Relaxed point defects in BiGaTeO6 (P312)

Each is one defect in a periodic cell, named by the atoms that it adds and removes. Nearby atoms may have rearranged, and its site needn't be the most stable one. Unless it was free, the lattice is the bulk crystal's, which may come from another functional.

One O vacancy (Bi8Ga8O47Te8, charge +2), loosely relaxed in r2SCAN:
71
Lattice="0 0 10.0216 5.1629 8.9424 0 -5.1629 8.9424 0" pbc="T T T"
Bi 0.005 8.909 0.002
O -0.653 4.477 1.4
O 1.598 6.115 1.384
O -3.565 6.255 1.379
O 4.206 7.307 1.372
O 1.866 8.973 1.425
O 4.152 10.525 1.398
O -3.516 11.568 1.376
O 1.68 11.745 1.413
O -0.639 13.477 1.397
O -0.939 7.235 1.489
O -1.013 10.628 1.48
Ga -0.032 2.93 2.457
Te 0.055 5.9 2.496
Ga 2.565 7.452 2.483
Te 2.568 10.418 2.497
Ga 0.086 12.005 2.501
Te -0.01 14.964 2.45
Ga -2.515 7.26 2.664
Te -2.494 10.627 2.668
O -1.993 8.958 3.386
O 0.752 4.421 3.506
O -4.246 7.358 3.521
O 0.747 13.545 3.519
O -1.524 5.992 3.646
O 0.951 7.194 3.606
O 3.207 8.965 3.585
O -4.165 10.528 3.564
O 0.986 10.612 3.586
O 3.526 11.703 3.569
O -1.571 15.08 3.552
O -1.567 11.849 3.7
Bi 5.098 8.911 5.046
Bi 2.579 13.343 5.042
Bi 2.562 4.606 5.084
Bi 0.122 8.923 5.1
O -0.669 4.543 6.435
O -3.266 8.982 6.41
O 4.152 10.599 6.446
O -3.481 11.77 6.424
O -0.665 13.422 6.421
O 1.593 15.051 6.424
O -0.956 16.18 6.438
O 1.555 6.175 6.454
O -0.917 7.332 6.482
O 1.934 8.97 6.494
O -0.97 10.517 6.466
O 1.633 11.713 6.465
Ga 0.006 3.017 7.488
Te -0.025 5.991 7.539
Ga -2.615 7.468 7.512
Te -2.6 10.427 7.503
Te 2.588 10.463 7.548
Ga -0.015 11.894 7.533
Te 0.003 14.87 7.494
Ga 2.581 7.43 7.557
O 0.94 1.647 8.544
O 0.674 4.535 8.585
O -1.62 6.124 8.597
O 0.924 7.287 8.634
O -2.011 8.983 8.648
O 3.317 8.97 8.626
O 1.002 10.538 8.624
O -1.668 11.728 8.584
O 3.512 11.762 8.611
O 0.668 13.434 8.585
O -1.613 14.998 8.578
O 0.863 16.215 8.563
Bi 5.09 8.946 9.905
Bi -2.579 4.486 10.006
Bi -2.563 13.423 9.961

One O vacancy (Bi8Ga8O47Te8, charge +1, atomic moments summing to 0.8 μB), loosely relaxed in r2SCAN:
71
Lattice="0 0 10.0216 5.1629 8.9424 0 -5.1629 8.9424 0" pbc="T T T"
Bi 0.011 8.908 0.014
O -0.666 4.505 1.423
O 1.572 6.145 1.399
O -3.554 6.26 1.437
O 4.209 7.315 1.399
O 1.878 8.996 1.424
O -0.921 10.594 1.376
O 4.164 10.552 1.397
O -3.515 11.743 1.373
O 1.69 11.782 1.421
O -0.633 13.494 1.378
O -0.972 7.257 1.531
Ga 0.004 2.958 2.47
Te 0.032 5.925 2.519
Ga 2.559 7.471 2.499
Te 2.578 10.448 2.49
Te -2.545 10.452 2.486
Ga 0.025 11.97 2.47
Te -0.013 14.954 2.47
Ga -2.517 7.294 2.754
O 0.735 4.467 3.546
O -1.64 11.729 3.544
O 0.687 13.513 3.541
O -1.599 15.065 3.545
O 0.927 7.24 3.604
O -1.898 8.919 3.584
O 3.214 8.988 3.581
O -4.187 10.556 3.56
O 0.992 10.626 3.572
O 3.537 11.722 3.571
O 0.897 16.287 3.571
O -1.539 5.976 3.678
Bi 0.047 8.956 5.032
Bi 5.123 8.987 5.021
Bi 2.558 13.319 5.047
Bi -2.573 13.422 5.015
O -0.692 4.524 6.433
O 1.584 6.104 6.405
O -3.265 8.98 6.429
O -3.507 11.75 6.43
O -0.642 13.422 6.422
O 1.618 15.041 6.432
O -0.915 16.194 6.424
O -0.905 7.325 6.457
O 1.949 8.966 6.506
O -0.99 10.545 6.468
O 4.143 10.615 6.459
O 1.625 11.697 6.484
Ga -0.012 3.01 7.507
Te 0 5.977 7.5
Ga 2.602 7.41 7.5
Ga -2.59 7.463 7.512
Te -2.606 10.429 7.514
Te 0.016 14.88 7.489
Te 2.582 10.441 7.564
Ga -0.022 11.901 7.551
O 0.935 1.637 8.559
O 0.665 4.519 8.576
O -1.585 6.133 8.587
O 0.965 7.248 8.582
O -1.992 8.989 8.644
O 3.331 8.963 8.637
O 0.989 10.535 8.641
O -1.687 11.742 8.592
O 3.493 11.757 8.628
O 0.678 13.438 8.587
O -1.589 15.016 8.558
O 0.894 16.208 8.576
Bi 5.103 8.939 9.923
Bi -2.577 4.512 10.017
Bi 2.57 4.486 9.994

One Ga vacancy (Bi8Ga7O48Te8, charge -3), loosely relaxed in r2SCAN:
71
Lattice="0 0 10.0216 5.1629 8.9424 0 -5.1629 8.9424 0" pbc="T T T"
Bi -0.032 0.08 0.077
Bi 2.53 4.407 0.072
Bi -2.497 4.461 0.073
Bi 0 8.946 0.099
O -0.691 4.61 1.313
O 4.102 10.509 1.324
O -3.397 11.728 1.337
O 1.613 6.101 1.436
O -3.265 8.971 1.435
O -0.668 13.448 1.433
O 1.595 15.056 1.431
O -0.923 16.221 1.441
O -0.892 7.303 1.464
O 1.875 8.991 1.456
O -0.976 10.543 1.456
O 1.664 11.769 1.45
Te 0.005 5.865 2.502
Ga -2.554 7.469 2.504
Ga 2.55 7.47 2.506
Te -2.661 10.478 2.507
Te 2.664 10.48 2.509
Ga -0.003 11.891 2.506
Te 0.001 14.903 2.505
O 0.971 10.535 3.547
O -1.614 6.085 3.558
O 0.897 7.294 3.556
O -1.872 8.985 3.555
O 3.267 8.969 3.573
O -1.657 11.753 3.578
O 0.666 13.446 3.578
O -1.6 15.048 3.571
O 0.93 16.207 3.579
O 0.698 4.605 3.685
O -4.111 10.488 3.678
O 3.405 11.711 3.695
Bi 0.03 0.072 4.939
Bi -2.532 4.403 4.936
Bi 2.497 4.459 4.932
Bi -0.001 8.941 4.912
O -0.662 4.506 6.442
O 1.584 6.121 6.432
O -0.927 7.272 6.442
O -3.239 8.983 6.435
O 1.921 8.978 6.437
O -0.989 10.589 6.437
O 4.174 10.586 6.446
O 1.66 11.737 6.443
O -0.662 13.453 6.437
O 1.587 15.062 6.436
O -0.924 16.214 6.446
O -3.505 11.743 6.451
Ga 0 2.981 7.515
Te 0 5.969 7.514
Ga -2.6 7.444 7.517
Ga 2.594 7.443 7.517
Te -2.572 10.429 7.516
Te 2.576 10.429 7.517
Ga -0.002 11.943 7.515
Te 0 14.903 7.516
O 0.663 4.507 8.585
O -1.591 6.108 8.588
O 0.928 7.26 8.596
O -1.919 8.976 8.595
O 3.237 8.981 8.599
O -4.176 10.58 8.582
O 0.984 10.58 8.589
O -1.652 11.725 8.6
O 3.512 11.733 8.59
O 0.661 13.451 8.594
O -1.597 15.047 8.589
O 0.926 16.201 8.597

One Ga vacancy (Bi8Ga7O48Te8, charge -2, atomic moments summing to 0.9 μB), loosely relaxed in r2SCAN:
71
Lattice="0 0 10.0216 5.1629 8.9424 0 -5.1629 8.9424 0" pbc="T T T"
Bi -0.029 0.075 0.072
Bi 2.532 4.407 0.069
Bi -2.504 4.466 0.067
Bi -0.003 8.946 0.093
O -0.702 4.589 1.328
O 4.121 10.511 1.334
O -3.4 11.733 1.337
O 1.611 6.093 1.44
O -3.273 8.972 1.434
O 1.672 11.776 1.443
O -0.671 13.447 1.435
O 1.595 15.054 1.43
O -0.924 16.222 1.439
O -0.898 7.287 1.457
O 1.875 8.994 1.457
O -0.973 10.544 1.462
Te 0 5.864 2.505
Ga -2.555 7.466 2.504
Ga 2.551 7.47 2.506
Te -2.663 10.48 2.506
Te 2.663 10.481 2.505
Ga 0.001 11.893 2.506
Te 0 14.905 2.505
O -1.871 8.984 3.547
O -1.618 6.076 3.566
O 0.893 7.291 3.554
O 3.273 8.974 3.571
O 0.984 10.549 3.554
O -1.661 11.761 3.578
O 0.67 13.447 3.579
O -1.602 15.048 3.572
O 0.929 16.211 3.577
O 0.704 4.588 3.676
O -4.116 10.49 3.676
O 3.42 11.73 3.68
Bi 0.031 0.072 4.942
Bi -2.54 4.408 4.943
Bi 2.503 4.459 4.938
Bi -0.003 8.943 4.917
O -0.674 4.508 6.442
O 1.588 6.114 6.434
O -0.924 7.274 6.44
O -3.242 8.983 6.434
O 1.916 8.978 6.439
O -0.987 10.585 6.438
O 4.174 10.586 6.45
O 1.66 11.74 6.443
O -0.673 13.449 6.444
O 1.594 15.05 6.441
O -0.923 16.21 6.442
O -3.504 11.746 6.45
Ga -0.002 2.982 7.516
Te 0 5.971 7.513
Ga -2.593 7.448 7.514
Ga 2.594 7.444 7.516
Te -2.573 10.429 7.516
Te 2.574 10.428 7.518
Ga -0.002 11.935 7.518
Te -0.004 14.904 7.517
O 0.664 4.506 8.581
O -1.593 6.107 8.588
O 0.927 7.265 8.593
O -1.916 8.976 8.594
O 3.245 8.981 8.598
O -4.18 10.576 8.582
O 0.983 10.577 8.592
O -1.655 11.728 8.6
O 3.505 11.741 8.591
O 0.672 13.449 8.59
O -1.594 15.048 8.593
O 0.923 16.213 8.587

One Bi vacancy (Bi7Ga8O48Te8, charge -3), loosely relaxed in r2SCAN:
71
Lattice="0 0 10.0216 5.1629 8.9424 0 -5.1629 8.9424 0" pbc="T T T"
O -0.672 4.522 1.431
O 1.583 6.097 1.434
O -0.905 7.272 1.44
O -3.174 8.976 1.435
O -0.964 10.592 1.429
O 4.139 10.647 1.436
O 1.637 11.762 1.437
O -0.675 13.419 1.434
O -0.966 16.141 1.438
O 1.854 8.986 1.467
O -3.463 11.795 1.477
O 1.614 14.994 1.467
Ga -0.011 2.954 2.478
Te 0.001 5.959 2.516
Ga -2.602 7.472 2.475
Ga 2.608 7.455 2.478
Te -2.588 10.401 2.483
Te 2.611 10.44 2.483
Ga -0.002 11.921 2.521
Te -0.023 14.921 2.484
O 0.658 4.499 3.589
O -1.6 6.112 3.581
O 0.935 7.258 3.591
O -1.892 8.978 3.619
O 3.245 8.98 3.592
O -4.175 10.575 3.586
O 1.004 10.587 3.583
O -1.651 11.705 3.594
O 3.491 11.755 3.62
O 0.643 13.458 3.591
O -1.602 15.032 3.622
O 0.925 16.201 3.592
Bi -5.162 8.941 5.008
Bi -0.002 8.964 5.01
Bi -2.561 13.4 5.01
Bi 2.562 13.401 5.009
O -0.659 4.501 6.43
O 1.593 6.121 6.429
O -0.93 7.269 6.44
O -3.243 8.981 6.424
O 1.889 8.981 6.396
O -1.011 10.6 6.428
O 4.168 10.585 6.422
O 1.656 11.72 6.435
O -3.495 11.755 6.395
O -0.64 13.459 6.425
O 1.603 15.031 6.399
O -0.921 16.209 6.429
Ga 0.008 2.953 7.54
Te 0.002 5.958 7.504
Ga -2.609 7.458 7.542
Ga 2.598 7.471 7.54
Te -2.612 10.443 7.534
Te 2.589 10.402 7.533
Ga -0.001 11.924 7.499
Te 0.023 14.922 7.535
O -1.621 14.985 8.541
O 0.674 4.519 8.585
O -1.588 6.089 8.58
O 0.911 7.26 8.588
O -1.854 8.989 8.55
O 3.174 8.974 8.577
O -4.14 10.646 8.579
O 0.957 10.581 8.58
O -1.635 11.756 8.585
O 3.469 11.783 8.551
O 0.671 13.422 8.59
O 0.963 16.145 8.58
Bi -0.002 8.966 10.02
Bi -2.56 13.399 10.019
Bi 2.561 13.398 10.019

One Te vacancy (Bi8Ga8O48Te7, charge -6), loosely relaxed in r2SCAN:
71
Lattice="0 0 10.0216 5.1629 8.9424 0 -5.1629 8.9424 0" pbc="T T T"
Bi -2.582 4.475 0.052
Bi -4.937 8.954 0.138
Bi -0.127 9.13 0.135
Bi -2.674 13.21 0.137
O 1.454 2.859 1.193
O -3.186 8.77 1.178
O -0.839 10.746 1.168
O -0.743 4.537 1.419
O 1.582 6.092 1.44
O 1.908 8.995 1.435
O 1.719 11.796 1.427
O 1.61 14.979 1.424
O -0.897 16.215 1.449
O -0.91 7.289 1.488
O 4.178 10.571 1.473
O -0.673 13.454 1.477
Ga 0.177 2.871 2.508
Te -0.029 5.94 2.505
Ga 2.581 7.45 2.502
Ga -2.577 7.668 2.51
Te 2.578 10.466 2.5
Ga -0.187 11.819 2.502
Te 0.037 14.888 2.507
O 0.673 4.5 3.534
O 0.97 10.561 3.519
O 0.927 16.221 3.537
O -1.609 6.028 3.58
O 0.913 7.252 3.574
O 3.247 8.997 3.569
O 3.444 11.783 3.586
O 0.746 13.479 3.589
O -1.579 15.034 3.565
O 0.828 1.767 3.817
O -1.957 8.775 3.831
O -1.452 11.803 3.827
Bi -0.211 8.949 4.876
Bi -5.055 9.12 4.879
Bi -2.482 13.223 4.873
Bi -2.58 4.47 4.958
O -0.657 4.523 6.447
O 1.582 6.13 6.439
O -0.95 7.258 6.439
O 1.942 8.982 6.435
O 4.175 10.622 6.429
O -0.638 13.431 6.43
O 1.578 15.05 6.445
O -0.93 16.19 6.441
O -3.255 8.982 6.459
O -0.994 10.575 6.455
O -3.498 11.741 6.462
O 1.669 11.733 6.451
Ga -0.013 2.991 7.517
Te 0.041 5.984 7.519
Ga -2.583 7.434 7.515
Ga 2.583 7.453 7.521
Te -2.582 10.431 7.51
Te 2.585 10.39 7.518
Ga 0.012 11.928 7.513
Te -0.037 14.922 7.518
O 0.64 4.49 8.604
O -1.581 6.103 8.582
O 0.934 7.249 8.601
O -1.913 8.984 8.566
O 3.234 8.983 8.598
O -4.171 10.572 8.564
O 0.983 10.605 8.592
O -1.662 11.732 8.564
O 3.5 11.725 8.589
O 0.659 13.458 8.586
O -1.581 15.064 8.598
O 0.958 16.187 8.604

One Te vacancy (Bi8Ga8O48Te7, charge -5, atomic moments summing to 0.9 μB), loosely relaxed in r2SCAN:
71
Lattice="0 0 10.0216 5.1629 8.9424 0 -5.1629 8.9424 0" pbc="T T T"
Bi -4.953 8.952 0.127
Bi -0.117 9.109 0.125
Bi -2.672 13.226 0.131
Bi 2.577 13.413 0.055
O 1.48 2.866 1.207
O -3.198 8.792 1.182
O -0.862 10.698 1.2
O -0.739 4.537 1.428
O 1.584 6.095 1.441
O 1.903 8.989 1.432
O 1.694 11.782 1.43
O 1.615 14.986 1.426
O -0.895 16.215 1.447
O -0.902 7.305 1.479
O 4.176 10.569 1.466
O -0.677 13.448 1.476
Ga 0.182 2.866 2.506
Te -0.026 5.943 2.507
Ga 2.586 7.448 2.501
Ga -2.575 7.673 2.505
Te 2.573 10.463 2.5
Ga -0.191 11.821 2.508
Te 0.041 14.887 2.506
O 0.68 4.498 3.542
O 0.956 10.549 3.529
O 0.932 16.229 3.536
O -1.607 6.051 3.578
O 0.919 7.252 3.579
O 3.242 8.994 3.567
O 3.441 11.78 3.58
O 0.739 13.472 3.588
O -1.575 15.036 3.566
O 0.832 1.731 3.795
O -1.925 8.814 3.802
O -1.491 11.813 3.81
Bi 0.095 0.165 4.884
Bi -0.186 8.944 4.886
Bi -2.487 13.248 4.886
Bi -2.58 4.474 4.957
O -0.658 4.521 6.447
O -0.946 7.256 6.438
O 1.923 8.983 6.443
O -0.98 10.568 6.449
O 4.172 10.622 6.427
O 1.668 11.738 6.45
O -0.645 13.432 6.432
O 1.578 15.049 6.447
O -0.934 16.189 6.438
O 1.589 6.121 6.458
O -3.249 8.98 6.457
O -3.491 11.746 6.459
Ga -0.01 2.99 7.516
Te 0.027 5.978 7.524
Ga -2.585 7.432 7.514
Ga 2.588 7.451 7.523
Te -2.574 10.428 7.506
Te 2.585 10.402 7.516
Ga 0.016 11.931 7.514
Te -0.037 14.923 7.519
O 0.637 4.493 8.608
O -1.589 6.102 8.587
O 0.921 7.267 8.598
O -1.897 8.979 8.566
O 3.247 8.982 8.585
O -4.168 10.566 8.561
O 0.986 10.601 8.597
O -1.656 11.728 8.564
O 3.504 11.726 8.591
O 0.662 13.46 8.587
O -1.582 15.067 8.601
O 0.953 16.196 8.603

One interstitial O atom (Bi8Ga8O49Te8, charge -2), loosely relaxed in r2SCAN:
73
Lattice="0 0 10.0216 5.1629 8.9424 0 -5.1629 8.9424 0" pbc="T T T"
Bi -2.561 13.39 0.004
O -0.68 4.48 1.426
O 1.615 6.057 1.367
O -0.905 7.279 1.401
O -3.261 8.984 1.384
O 1.869 9.031 1.419
O -0.983 10.641 1.426
O 4.124 10.608 1.414
O -3.515 11.725 1.408
O -0.663 13.471 1.439
O 1.589 15.046 1.431
O -0.925 16.24 1.39
O 1.673 11.844 1.625
Ga 2.546 7.448 2.432
Ga -0.002 2.981 2.501
Te -0.012 5.966 2.452
Ga -2.559 7.457 2.472
Te -2.576 10.416 2.498
Te 2.56 10.432 2.547
Te 0.017 14.942 2.498
Ga -0.028 11.948 2.58
O 0.94 7.234 3.529
O 3.25 8.945 3.515
O -1.888 8.987 3.541
O -4.191 10.554 3.55
O -1.608 15.07 3.534
O 0.675 4.509 3.561
O -1.602 6.087 3.56
O -1.713 11.789 3.556
O 0.623 13.494 3.639
O 0.913 16.256 3.57
O 0.986 10.59 3.659
O 3.552 11.671 3.652
Bi -2.554 4.491 4.985
Bi 2.576 4.482 4.981
Bi 4.998 8.989 5.062
Bi 0.152 9.001 5.287
O 2.364 8.921 6.169
O -1.216 10.722 6.154
O 1.604 2.841 6.413
O -0.671 4.536 6.423
O 1.549 6.139 6.402
O -0.946 7.272 6.447
O -3.339 8.945 6.412
O -0.672 13.412 6.432
O -0.891 16.144 6.405
O 4.169 10.621 6.472
O 1.687 11.798 6.495
O 1.607 15.004 6.454
Te -2.619 10.419 7.413
Ga 0.005 3.001 7.49
Te -0.017 5.97 7.534
Ga -2.607 7.427 7.523
Ga 2.589 7.438 7.453
O 0.568 9.743 7.514
Ga 0.002 11.834 7.492
Te -0.01 14.866 7.503
Te 2.514 10.413 7.558
O -1.941 8.977 8.513
O -1.606 11.628 8.544
O -1.629 15.03 8.549
O -1.512 2.764 8.592
O 0.715 4.522 8.571
O -1.618 6.061 8.574
O 0.947 7.252 8.587
O 3.164 8.946 8.621
O -4.149 10.583 8.559
O 0.592 13.455 8.603
O 0.883 16.213 8.574
O 1.379 11.125 9.124
Bi 0.101 9.19 9.764
Bi 2.479 13.123 9.916
Bi 0.007 0.031 10.02

One interstitial O atom (Bi8Ga8O49Te8, charge -3, atomic moments summing to 0.9 μB), loosely relaxed in r2SCAN:
73
Lattice="0 0 10.0216 5.1629 8.9424 0 -5.1629 8.9424 0" pbc="T T T"
O -0.677 4.481 1.432
O 1.615 6.059 1.37
O -0.897 7.276 1.397
O -3.246 8.981 1.386
O 1.873 9.04 1.419
O -0.98 10.648 1.419
O 4.124 10.612 1.418
O -3.516 11.723 1.407
O -0.652 13.469 1.439
O 1.59 15.047 1.43
O -0.928 16.229 1.38
O 1.688 11.861 1.656
Ga 2.548 7.451 2.43
Ga -0.001 2.985 2.503
Te -0.014 5.969 2.459
Ga -2.549 7.458 2.468
Te -2.575 10.41 2.489
Te 0.022 14.942 2.497
Te 2.568 10.432 2.552
Ga -0.026 11.944 2.582
O 0.949 7.237 3.53
O 3.27 8.943 3.503
O -1.889 8.991 3.541
O -1.713 11.786 3.546
O -1.603 15.072 3.528
O 0.679 4.51 3.564
O -1.594 6.101 3.559
O -4.187 10.56 3.55
O 0.609 13.492 3.649
O 0.923 16.248 3.564
O 0.99 10.578 3.657
O 3.557 11.663 3.664
Bi -2.575 13.415 4.994
Bi 2.574 13.409 5.017
Bi 5.013 9.004 5.063
Bi 0.166 8.996 5.315
O 2.322 8.822 6.116
O -1.235 10.763 6.14
O -0.914 1.688 6.419
O 1.609 2.869 6.42
O 1.547 6.095 6.407
O -0.943 7.26 6.449
O -3.324 8.953 6.401
O 1.631 11.858 6.43
O -0.683 13.42 6.434
O -0.887 16.139 6.399
O -0.69 4.53 6.45
O 1.609 15.016 6.453
Ga 2.588 7.417 7.449
Te -2.618 10.434 7.406
Ga 0.008 3.002 7.503
Te -0.017 5.963 7.543
Ga -2.603 7.437 7.525
O 0.484 9.737 7.512
Te 2.536 10.404 7.547
Ga 0.013 11.826 7.508
Te -0.012 14.869 7.496
O -1.959 8.99 8.516
O -4.147 10.579 8.548
O -1.622 11.647 8.545
O -1.632 14.997 8.54
O 0.728 4.527 8.584
O -1.618 6.072 8.582
O 0.948 7.248 8.577
O 0.596 13.478 8.599
O 0.88 16.221 8.567
O -1.469 2.803 8.656
O 3.233 8.834 8.658
O 1.273 11.175 9.172
Bi 0.105 9.233 9.739
Bi 2.471 13.11 9.917
Bi 5.125 8.958 9.982
Bi -2.558 13.389 10.021

One interstitial Ga atom (Bi8Ga9O48Te8, charge +3), loosely relaxed in r2SCAN:
73
Lattice="0 0 10.0216 5.1629 8.9424 0 -5.1629 8.9424 0" pbc="T T T"
O -0.658 4.497 1.398
O 1.605 6.131 1.397
O -0.937 7.282 1.403
O -1.023 10.575 1.419
O 1.682 11.724 1.429
O -0.658 13.487 1.418
O -3.269 9 1.464
O 1.85 9.009 1.52
O 4.167 10.566 1.464
O -3.444 11.798 1.53
O 1.605 14.985 1.515
O -0.893 16.229 1.473
Ga -0.003 11.926 2.27
Te 0.002 5.966 2.428
Ga 0.001 2.957 2.503
Ga -2.609 7.467 2.499
Ga 2.608 7.474 2.501
Te -2.567 10.426 2.559
Te 2.583 10.453 2.561
Te -0.011 14.897 2.559
O 0.576 4.52 3.585
O -1.541 6.186 3.577
O 0.968 7.187 3.585
O -1.892 8.968 3.596
O 3.21 8.998 3.641
O -4.144 10.606 3.634
O 3.506 11.768 3.6
O -1.62 15.033 3.589
O 0.939 16.159 3.643
O 0.901 10.667 3.677
O -1.528 11.764 3.679
O 0.63 13.33 3.676
Bi 0.002 0.002 5.008
Bi -2.331 4.621 5.01
Bi 2.33 4.62 5.009
Bi -0.002 8.654 5.006
Ga 0.004 11.925 5.008
O -0.901 10.681 6.339
O 1.542 11.775 6.339
O -0.625 13.331 6.338
O -0.577 4.516 6.433
O 1.538 6.189 6.431
O -0.962 7.19 6.441
O -3.197 8.998 6.374
O 1.889 8.968 6.416
O 4.14 10.613 6.373
O -3.501 11.777 6.428
O 1.615 15.045 6.419
O -0.93 16.175 6.383
Ga -0.004 2.952 7.515
Ga -2.607 7.473 7.519
Ga 2.605 7.466 7.514
Te 2.568 10.426 7.454
Te -2.579 10.451 7.457
Te 0.015 14.899 7.457
Te -0.001 5.961 7.589
Ga -0.001 11.929 7.746
O -1.846 9.007 8.5
O 3.264 8.997 8.55
O -4.173 10.548 8.543
O 3.451 11.781 8.496
O -1.612 14.972 8.487
O 0.659 4.492 8.62
O -1.608 6.119 8.615
O 0.942 7.267 8.62
O 1.016 10.569 8.586
O -1.68 11.715 8.599
O 0.661 13.487 8.596
O 0.899 16.219 8.554
Bi -0.002 0.005 10.019
Bi -2.553 4.487 10.02
Bi 2.553 4.491 10.019
Bi 0.003 8.914 10.018

One interstitial Ga atom (Bi8Ga9O48Te8, charge +1), loosely relaxed in r2SCAN:
73
Lattice="0 0 10.0216 5.1629 8.9424 0 -5.1629 8.9424 0" pbc="T T T"
Bi 0.01 0.061 0.022
Bi -2.534 4.429 0.02
Bi 2.522 4.449 0.021
O -0.66 4.514 1.366
O 1.614 6.081 1.45
O -0.932 7.278 1.422
O 1.917 8.972 1.414
O -0.98 10.584 1.414
O 4.166 10.586 1.37
O -3.5 11.731 1.37
O -0.646 13.418 1.441
O 1.603 15.085 1.441
O -0.959 16.208 1.444
O -3.291 8.975 1.454
O 1.683 11.788 1.47
Ga 0.001 2.981 2.431
Te -0.004 14.901 2.414
Te -0.015 5.971 2.478
Ga 2.568 7.436 2.543
Ga -2.593 7.467 2.544
Te -2.562 10.439 2.478
Te 2.584 10.411 2.483
Ga 0.018 11.92 2.544
O 0.551 4.499 3.549
O -4.121 10.686 3.548
O -1.608 6.118 3.556
O 0.927 7.24 3.582
O -1.941 8.985 3.582
O 3.238 8.956 3.567
O 1.003 10.587 3.575
O 3.579 11.63 3.56
O -1.631 11.732 3.567
O 0.669 13.563 3.675
O -1.509 14.984 3.666
O 0.821 16.155 3.673
Bi -0.115 0.254 5.033
Bi 2.428 4.249 5.03
Bi -2.312 4.446 5.036
Bi -0.002 8.943 4.984
Ga 0.002 14.911 5.214
O -3.434 6.089 6.096
O 4.198 7.403 6.109
O -0.756 13.355 6.106
O -0.524 4.503 6.431
O -0.853 7.265 6.397
O 1.889 9.045 6.389
O -1.034 10.534 6.389
O 4.103 10.706 6.435
O -3.579 11.621 6.439
O 1.676 6.083 6.474
O -3.315 8.921 6.477
O 1.644 11.836 6.491
Ga -2.568 7.381 7.394
Ga 2.636 7.5 7.391
Ga -0.072 11.949 7.398
Te 0.066 5.996 7.518
Te -2.582 10.356 7.52
Te 2.515 10.47 7.523
Ga -0.002 2.98 7.597
Te 0.004 14.904 8.008
O -1.597 6.041 8.475
O 3.295 9.009 8.485
O -1.711 11.764 8.487
O 0.684 4.516 8.625
O 0.941 7.318 8.568
O -1.869 8.938 8.566
O -4.178 10.553 8.62
O 0.924 10.559 8.562
O 3.49 11.741 8.631
O 3.471 6.305 8.823
O -4.014 7.251 8.839
O 0.533 13.266 8.843
Bi 0 8.938 9.987

One interstitial Ga atom (Bi8Ga9O48Te8, charge +2, atomic moments summing to 0.9 μB), loosely relaxed in r2SCAN:
73
Lattice="0 0 10.0216 5.1629 8.9424 0 -5.1629 8.9424 0" pbc="T T T"
Bi 0.011 0.075 0.004
Bi -2.52 4.422 0.003
Bi 2.506 4.444 0.001
O -0.641 4.516 1.395
O -3.55 6.152 1.407
O -0.92 7.282 1.435
O 4.193 7.27 1.411
O 1.909 8.981 1.428
O -0.981 10.573 1.426
O 4.158 10.6 1.398
O -3.506 11.718 1.4
O -0.645 13.406 1.406
O 1.625 6.081 1.477
O -3.295 8.967 1.476
O 1.68 11.797 1.493
Te -0.002 14.901 2.347
Ga 0.002 2.982 2.444
Te -0.005 5.976 2.496
Ga -2.576 7.458 2.54
Ga 2.569 7.457 2.541
Te -2.563 10.429 2.494
Te 2.577 10.42 2.499
Ga 0.003 11.911 2.539
O 0.574 4.494 3.589
O -1.607 6.096 3.564
O 0.935 7.244 3.603
O -1.941 8.978 3.601
O 3.257 8.97 3.573
O 0.999 10.594 3.595
O -4.138 10.67 3.585
O -1.65 11.741 3.572
O 3.575 11.656 3.597
O 0.645 13.566 3.66
O -1.492 15.003 3.654
O 0.831 16.134 3.656
Bi -0.052 0.277 5.031
Bi 2.374 4.287 5.027
Bi -2.324 4.381 5.032
Bi -0.002 8.944 4.991
Ga -0.004 14.911 5.084
O -0.695 13.485 6.268
O 1.583 15.018 6.257
O -0.885 16.229 6.266
O -0.556 4.487 6.422
O 1.622 6.086 6.445
O -0.905 7.255 6.392
O -3.283 8.965 6.449
O 1.923 9.004 6.385
O -1.018 10.585 6.385
O 4.132 10.686 6.427
O -3.579 11.655 6.431
O 1.666 11.784 6.461
Ga -2.57 7.436 7.434
Ga 2.588 7.471 7.43
Ga -0.024 11.922 7.438
Te 0.024 5.989 7.51
Te -2.567 10.397 7.515
Te 2.542 10.435 7.516
Ga -0.003 2.979 7.596
Te 0.003 14.903 7.835
O -1.623 6.051 8.49
O 3.299 8.978 8.503
O -1.688 11.782 8.507
O 0.655 4.52 8.616
O 0.919 7.301 8.563
O -1.872 8.965 8.563
O 0.948 10.545 8.558
O -4.161 10.574 8.613
O 3.498 11.716 8.623
O 3.468 6.211 8.704
O -4.091 7.297 8.719
O 0.616 13.308 8.722
Bi 0.001 8.938 10.009
